Relaxed structures: Pm-3m YZn(111) on Fm-3m CaF2(111)

4 cells of YZn(111) on 7 of CaF2(111), with [01-1] along [2-31]; the film is strained by +1.0% and +1.0% in the plane and −0.5% along its normal. The learned potential PET-MAD placed the film on the substrate, for up to three pairs of terminations. DFT then relaxed up to 6 Å on each side of the interface, with the rest of the substrate held and the rest of the film rigid, and the same atoms of each slab alone.

The interface (42 Ca, 84 F, 24 Y and 24 Zn atoms), relaxed in r2SCAN+rVV10:
174
Lattice="-1.9187 9.9698 0 -7.6747 -6.6465 0 0 0 44.8" pbc="T T F"
F -5.752 -3.321 7.078
F -7.67 0.002 7.078
F -3.833 0.002 7.078
F -9.589 3.325 7.078
F -5.752 3.325 7.078
F -1.914 3.325 7.078
F -3.833 6.649 7.078
Ca -7.673 -2.217 7.887
Ca -3.835 -2.217 7.887
Ca -5.754 1.106 7.887
Ca -1.917 1.106 7.887
Ca -7.673 4.429 7.887
Ca -3.835 4.429 7.887
Ca -1.917 7.753 7.887
F -7.67 -4.431 8.677
F -5.752 -1.108 8.677
F -1.914 -1.108 8.677
F -7.67 2.216 8.677
F -3.833 2.216 8.677
F -5.752 5.539 8.677
F -1.914 5.539 8.677
F -7.674 -2.216 10.22
F -3.837 -2.216 10.22
F -5.756 1.107 10.22
F -1.918 1.107 10.22
F -7.674 4.431 10.22
F -3.837 4.43 10.22
F -1.918 7.754 10.22
Ca -7.678 -4.432 11.003
Ca -5.76 -1.108 11.003
Ca -1.922 -1.108 11.003
Ca -7.678 2.215 11.003
Ca -3.841 2.215 11.003
Ca -5.76 5.538 11.003
Ca -1.922 5.538 11.003
F -5.756 -3.325 11.792
F -7.675 -0.002 11.792
F -3.837 -0.002 11.792
F -5.756 3.322 11.792
F -1.919 3.322 11.792
F -3.837 6.645 11.792
F -1.919 9.968 11.792
F -7.675 -4.431 13.363
F -5.756 -1.108 13.363
F -1.919 -1.108 13.363
F -7.675 2.216 13.363
F -3.837 2.216 13.363
F -5.756 5.539 13.363
F -1.919 5.539 13.363
Ca -5.756 -3.323 14.146
Ca -7.675 0 14.146
Ca -3.837 0 14.146
Ca 0 0 14.146
Ca -5.756 3.323 14.146
Ca -1.919 3.323 14.146
Ca -3.837 6.646 14.146
F -7.675 -2.216 14.93
F -3.837 -2.216 14.93
F -5.756 1.108 14.93
F -1.919 1.108 14.93
F -7.675 4.431 14.93
F -3.837 4.431 14.93
F -1.919 7.754 14.93
F -5.756 -3.323 16.496
F -7.675 0 16.496
F -3.837 0 16.496
F 0 0 16.496
F -5.756 3.323 16.496
F -1.919 3.323 16.496
F -3.837 6.646 16.496
Ca -7.675 -2.216 17.28
Ca -3.837 -2.216 17.28
Ca -5.756 1.108 17.28
Ca -1.919 1.108 17.28
Ca -7.675 4.431 17.28
Ca -3.837 4.431 17.28
Ca -1.919 7.754 17.28
F -7.675 -4.431 18.063
F -5.756 -1.108 18.063
F -1.919 -1.108 18.063
F -7.675 2.216 18.063
F -3.837 2.216 18.063
F -5.756 5.539 18.063
F -1.919 5.539 18.063
F -7.676 -2.224 19.619
F -5.746 1.091 19.639
F -1.933 1.123 19.64
F -7.675 4.429 19.622
F -3.831 4.441 19.623
F -1.921 7.763 19.626
F -3.833 -2.22 19.65
Ca -7.714 -4.417 20.444
Ca -5.78 -1.121 20.394
Ca -1.891 -1.1 20.416
Ca -7.672 2.214 20.406
Ca -3.817 2.249 20.447
Ca -5.749 5.513 20.398
Ca -1.912 5.538 20.438
F -7.68 -6.597 21.195
F -5.771 -3.383 21.194
F -7.711 -0.039 21.2
F -3.831 -0.003 21.204
F -5.734 3.299 21.192
F -1.923 3.399 21.24
F -3.797 6.656 21.212
F -7.702 2.176 22.642
F -5.868 -1.183 22.697
F -5.657 5.478 22.7
F -1.776 -1.112 22.793
F -3.755 2.309 22.824
F -7.854 -4.412 22.853
F -1.906 5.595 23.005
Ca -3.95 -0.051 23.448
Ca -5.689 -3.404 23.481
Ca -3.911 6.701 23.53
Ca -7.647 -6.587 23.575
Ca -7.606 -0.011 23.603
Ca -5.777 3.297 23.573
Ca -1.967 3.335 23.857
F -3.872 -2.207 24.012
F -5.745 1.113 24.106
F -7.664 4.41 24.058
F -7.499 -2.413 24.58
F -2.218 0.923 24.587
F -3.93 4.62 24.569
F -8.829 1.558 24.769
Y -7.182 -2.839 26.819
Y -2.786 0.57 26.795
Y -8.066 1.978 26.819
Y -3.999 5.134 26.83
Zn -6.96 4.791 27.617
Zn -6.007 -0.165 27.685
Zn -3.203 8.051 27.713
Zn -2.132 3.176 27.8
Y -4.111 -2.396 28.657
Y -5.108 2.562 28.805
Y -7.825 -5.736 28.887
Y -1.18 5.967 28.875
Zn -6.936 -2.923 29.84
Zn -3.12 0.338 29.794
Zn -4.112 5.382 29.806
Zn -7.889 2.017 29.876
Y -5.96 -0.206 30.834
Y -2.184 3.134 30.802
Y -6.931 4.826 30.817
Y -3.151 8.123 30.811
Zn -4.078 -2.404 31.767
Zn -5.053 2.589 31.83
Zn -1.183 5.912 31.845
Zn -0.242 0.927 31.859
Y -6.955 -2.952 32.857
Y -3.118 0.372 32.857
Y -7.915 2.033 32.857
Y -4.077 5.357 32.857
Zn -5.996 -0.179 33.87
Zn -2.159 3.144 33.87
Zn -6.956 4.805 33.87
Zn -3.118 8.129 33.87
Y -4.076 -2.4 34.853
Y -0.239 0.923 34.853
Y -5.035 2.585 34.853
Y -1.198 5.908 34.853
Zn -6.957 -2.952 36.035
Zn -3.12 0.371 36.035
Zn -7.916 2.033 36.035
Zn -4.079 5.356 36.035
Y -5.995 -0.184 36.925
Y -2.158 3.139 36.925
Y -6.954 4.8 36.925
Y -3.117 8.124 36.925
Zn -4.077 -2.399 37.596
Zn -0.24 0.924 37.596
Zn -5.036 2.585 37.596
Zn -1.199 5.909 37.596

The strained slab of Pm-3m YZn(111) alone (24 Y and 24 Zn atoms), relaxed in r2SCAN+rVV10:
48
Lattice="-1.9187 9.9698 0 -7.6747 -6.6465 0 0 0 24" pbc="T T F"
Y -6.952 -2.933 6.622
Y -3.112 0.395 6.623
Y -7.909 2.055 6.622
Y -4.072 5.374 6.624
Zn -5.993 -0.167 7.492
Zn -2.157 3.158 7.494
Zn -6.953 4.819 7.493
Zn -3.116 8.141 7.492
Y -4.075 -2.385 8.582
Y -0.235 0.937 8.585
Y -5.036 2.596 8.585
Y -1.194 5.923 8.583
Zn -6.952 -2.944 9.584
Zn -3.115 0.378 9.585
Zn -7.912 2.04 9.585
Zn -4.074 5.363 9.584
Y -5.994 -0.18 10.604
Y -2.157 3.144 10.6
Y -6.952 4.806 10.602
Y -3.117 8.128 10.601
Zn -4.073 -2.392 11.594
Zn -0.237 0.93 11.595
Zn -5.033 2.593 11.595
Zn -1.196 5.916 11.594
Y -6.95 -2.945 12.627
Y -3.113 0.379 12.627
Y -7.909 2.04 12.627
Y -4.072 5.363 12.627
Zn -5.991 -0.173 13.641
Zn -2.154 3.151 13.641
Zn -6.95 4.812 13.641
Zn -3.113 8.136 13.641
Y -4.071 -2.393 14.623
Y -0.233 0.93 14.623
Y -5.03 2.592 14.623
Y -1.193 5.915 14.623
Zn -6.952 -2.945 15.806
Zn -3.115 0.378 15.806
Zn -7.911 2.04 15.806
Zn -4.074 5.363 15.806
Y -5.99 -0.178 16.695
Y -2.153 3.146 16.695
Y -6.949 4.807 16.695
Y -3.112 8.131 16.695
Zn -4.072 -2.393 17.366
Zn -0.234 0.931 17.366
Zn -5.031 2.592 17.366
Zn -1.194 5.916 17.366

The interface (42 Ca, 84 F, 24 Y and 24 Zn atoms), relaxed in r2SCAN+rVV10:
174
Lattice="-1.9187 9.9698 0 -7.6747 -6.6465 0 0 0 43.2" pbc="T T F"
F -5.752 -3.321 6.514
F -7.67 0.002 6.514
F -3.833 0.002 6.514
F -9.589 3.325 6.514
F -5.752 3.325 6.514
F -1.914 3.325 6.514
F -3.833 6.649 6.514
Ca -7.673 -2.217 7.323
Ca -3.835 -2.217 7.323
Ca -5.754 1.106 7.323
Ca -1.917 1.106 7.323
Ca -7.673 4.429 7.323
Ca -3.835 4.429 7.323
Ca -1.917 7.753 7.323
F -7.67 -4.431 8.114
F -5.752 -1.108 8.114
F -1.914 -1.108 8.114
F -7.67 2.216 8.114
F -3.833 2.216 8.114
F -5.752 5.539 8.114
F -1.914 5.539 8.114
F -7.674 -2.216 9.656
F -3.837 -2.216 9.656
F -5.756 1.107 9.656
F -1.918 1.107 9.656
F -7.674 4.431 9.656
F -3.837 4.43 9.656
F -1.918 7.754 9.656
Ca -7.678 -4.432 10.44
Ca -5.76 -1.108 10.44
Ca -1.922 -1.108 10.44
Ca -7.678 2.215 10.44
Ca -3.841 2.215 10.44
Ca -5.76 5.538 10.44
Ca -1.922 5.538 10.44
F -5.756 -3.325 11.228
F -7.675 -0.002 11.228
F -3.837 -0.002 11.228
F -5.756 3.322 11.228
F -1.919 3.322 11.228
F -3.837 6.645 11.228
F -1.919 9.968 11.228
F -7.675 -4.431 12.8
F -5.756 -1.108 12.8
F -1.919 -1.108 12.8
F -7.675 2.216 12.8
F -3.837 2.216 12.8
F -5.756 5.539 12.8
F -1.919 5.539 12.8
Ca -5.756 -3.323 13.583
Ca -7.675 0 13.583
Ca -3.837 0 13.583
Ca 0 0 13.583
Ca -5.756 3.323 13.583
Ca -1.919 3.323 13.583
Ca -3.837 6.646 13.583
F -7.675 -2.216 14.366
F -3.837 -2.216 14.366
F -5.756 1.108 14.366
F -1.919 1.108 14.366
F -7.675 4.431 14.366
F -3.837 4.431 14.366
F -1.919 7.754 14.366
F -5.756 -3.323 15.933
F -7.675 0 15.933
F -3.837 0 15.933
F 0 0 15.933
F -5.756 3.323 15.933
F -1.919 3.323 15.933
F -3.837 6.646 15.933
Ca -7.675 -2.216 16.716
Ca -3.837 -2.216 16.716
Ca -5.756 1.108 16.716
Ca -1.919 1.108 16.716
Ca -7.675 4.431 16.716
Ca -3.837 4.431 16.716
Ca -1.919 7.754 16.716
F -7.675 -4.431 17.499
F -5.756 -1.108 17.499
F -1.919 -1.108 17.499
F -7.675 2.216 17.499
F -3.837 2.216 17.499
F -5.756 5.539 17.499
F -1.919 5.539 17.499
F -7.654 -2.218 19.074
F -3.845 -2.214 19.059
F -5.77 1.11 19.07
F -1.921 1.115 19.059
F -7.674 4.447 19.055
F -3.817 4.431 19.059
F -1.92 7.757 19.082
Ca -1.937 -1.092 19.818
Ca -7.659 2.24 19.826
Ca -3.831 2.232 19.842
Ca -7.653 -4.402 19.869
Ca -5.751 -1.124 19.864
Ca -5.747 5.533 19.854
Ca -1.93 5.512 19.861
F -7.691 -0.02 20.635
F -3.889 0.013 20.627
F -0.01 0.053 20.608
F -5.745 3.381 20.625
F -3.86 6.642 20.615
F -5.691 -3.352 20.684
F -1.858 3.293 20.663
F -1.999 -1.073 22.096
F -7.614 2.304 22.1
F -3.846 2.282 22.092
F -2.048 5.413 22.21
F -7.56 -4.312 22.331
F -5.763 -1.196 22.253
F -5.7 5.502 22.396
Ca -0.035 -0.003 22.883
Ca -7.706 0.08 22.9
Ca -3.771 6.768 22.946
Ca -3.858 0.089 22.968
Ca -5.661 -3.307 23.121
Ca -5.748 3.268 23.08
Ca -1.893 3.297 23.128
F -1.884 7.819 23.4
F -5.797 1.081 23.639
F -1.906 1.082 23.591
F -3.648 -2.049 23.939
F -7.795 4.082 24.05
F -7.885 -1.853 24.09
F -3.834 3.05 24.427
Zn -1.673 0.502 25.904
Zn -6.5 1.299 25.935
Zn -3.278 5.553 25.912
Zn -5.892 -3.323 26.09
Y -3.187 -2.27 26.208
Y -7.95 -1.288 26.345
Y -8.248 3.884 26.321
Y -3.823 2.62 26.586
Zn -2.053 7.851 27.318
Zn -5.033 -0.304 27.434
Zn -0.731 2.603 27.375
Zn -5.664 4.973 27.502
Y -1.993 0.115 28.583
Y -6.795 1.822 28.603
Y -2.833 5.165 28.685
Y -5.811 -3.018 28.753
Zn -6.785 -5.865 29.485
Zn -4.807 7.307 29.506
Zn -7.691 -0.867 29.628
Zn -3.892 2.398 29.657
Y -4.795 -0.331 30.648
Y -1.01 2.916 30.605
Y -5.8 4.595 30.614
Y -1.966 7.997 30.635
Zn -5.787 -3.127 31.645
Zn -1.95 0.196 31.645
Zn -6.747 1.858 31.645
Zn -2.909 5.181 31.645
Y -7.709 -0.914 32.654
Y -3.871 2.41 32.654
Y -8.668 4.071 32.654
Y -4.831 7.395 32.654
Zn -4.828 -0.357 33.669
Zn -0.991 2.966 33.669
Zn -5.787 4.627 33.669
Zn -1.95 7.951 33.669
Y -5.789 -3.129 34.7
Y -1.952 0.194 34.7
Y -6.748 1.856 34.7
Y -2.911 5.179 34.7
Zn -7.71 -0.913 35.763
Zn -3.872 2.41 35.763
Zn -8.669 4.072 35.763
Zn -4.832 7.395 35.763
Y -4.834 -0.358 36.601
Y -0.997 2.966 36.601
Y -5.794 4.627 36.601
Y -1.956 7.95 36.601

The strained slab of Pm-3m YZn(111) alone (24 Y and 24 Zn atoms), relaxed in r2SCAN+rVV10:
48
Lattice="-1.9187 9.9698 0 -7.6747 -6.6465 0 0 0 24" pbc="T T F"
Zn -5.751 -3.077 6.626
Zn -1.914 0.246 6.626
Zn -6.711 1.907 6.626
Zn -2.873 5.231 6.626
Y -7.672 -0.866 7.348
Y -3.835 2.458 7.348
Y -8.631 4.119 7.348
Y -4.794 7.442 7.348
Zn -4.793 -0.309 8.147
Zn -0.955 3.014 8.147
Zn -5.752 4.676 8.147
Zn -1.915 7.999 8.147
Y -5.753 -3.08 9.389
Y -1.916 0.243 9.389
Y -6.712 1.905 9.389
Y -2.875 5.228 9.389
Zn -7.673 -0.866 10.375
Zn -3.835 2.457 10.375
Zn -8.632 4.119 10.375
Zn -4.795 7.442 10.375
Y -4.792 -0.304 11.378
Y -0.955 3.019 11.378
Y -5.751 4.681 11.378
Y -1.914 8.004 11.378
Zn -5.752 -3.076 12.405
Zn -1.915 0.248 12.405
Zn -6.712 1.909 12.405
Zn -2.874 5.232 12.405
Y -7.673 -0.862 13.414
Y -3.836 2.461 13.414
Y -8.633 4.122 13.414
Y -4.795 7.446 13.414
Zn -4.793 -0.306 14.43
Zn -0.956 3.017 14.43
Zn -5.752 4.679 14.43
Zn -1.915 8.002 14.43
Y -5.754 -3.078 15.46
Y -1.916 0.245 15.46
Y -6.713 1.907 15.46
Y -2.876 5.23 15.46
Zn -7.675 -0.862 16.524
Zn -3.837 2.461 16.524
Zn -8.634 4.123 16.524
Zn -4.796 7.446 16.524
Y -4.799 -0.306 17.361
Y -0.962 3.017 17.361
Y -5.758 4.678 17.361
Y -1.921 8.002 17.361
